Relaxed crystal structures

LaAuO2 (Pbcm), relaxed in r2SCAN:
{"group": "Pbcm", "cell": {"a": 8.274, "b": 5.854, "c": 6.091}, "sites": [["La", "4d", 0.3608, 0.0402, 0.25], ["Au", "4a", 0, 0, 0], ["O", "4c", 0.5285, 0.25, 0], ["O", "4c", 0.1719, 0.25, 0]]}

NaAuO2 (Pmmm), relaxed in r2SCAN:
{"group": "Pmmm", "cell": {"a": 2.943, "b": 3.265, "c": 5.539}, "sites": [["Na", "1a", 0, 0, 0], ["Au", "1g", 0, 0.5, 0.5], ["O", "2t", 0.5, 0.5, 0.2521]]}

NaAuO2 (Pmma), relaxed in r2SCAN:
{"group": "Pmma", "cell": {"a": 10.844, "b": 3.399, "c": 3.012}, "sites": [["Na", "2a", 0, 0, 0], ["Au", "2f", 0.25, 0.5, 0.7739], ["O", "4j", 0.127, 0.5, 0.2745]]}

Cs2AuO (Pnnm), relaxed in r2SCAN:
{"group": "Pnnm", "cell": {"a": 6.137, "b": 17.427, "c": 4.553}, "sites": [["Cs", "4g", 1.1679, 0.2197, 0.5], ["Cs", "4g", 0.6561, 0.0871, 0.5], ["Au", "4g", 0.1364, 0.0574, 0], ["O", "4g", 0.3601, 0.1492, 0]]}

K2AuO (Pnnm), relaxed in r2SCAN:
{"group": "Pnnm", "cell": {"a": 5.584, "b": 16.38, "c": 4.149}, "sites": [["K", "4g", 0.1859, 0.2196, 0.5], ["K", "4g", 0.6508, 0.0862, 0.5], ["Au", "4g", 0.1496, 0.0607, 0], ["O", "4g", 0.3985, 0.1574, 0]]}

Na2AuO (Pnnm), relaxed in r2SCAN:
{"group": "Pnnm", "cell": {"a": 5.092, "b": 15.028, "c": 3.58}, "sites": [["Na", "4g", 0.2582, 0.2274, 0.5], ["Na", "4g", 0.6735, 0.0918, 0.5], ["Au", "4g", 0.1712, 0.0636, 0], ["O", "4g", 0.4577, 0.1659, 0]]}
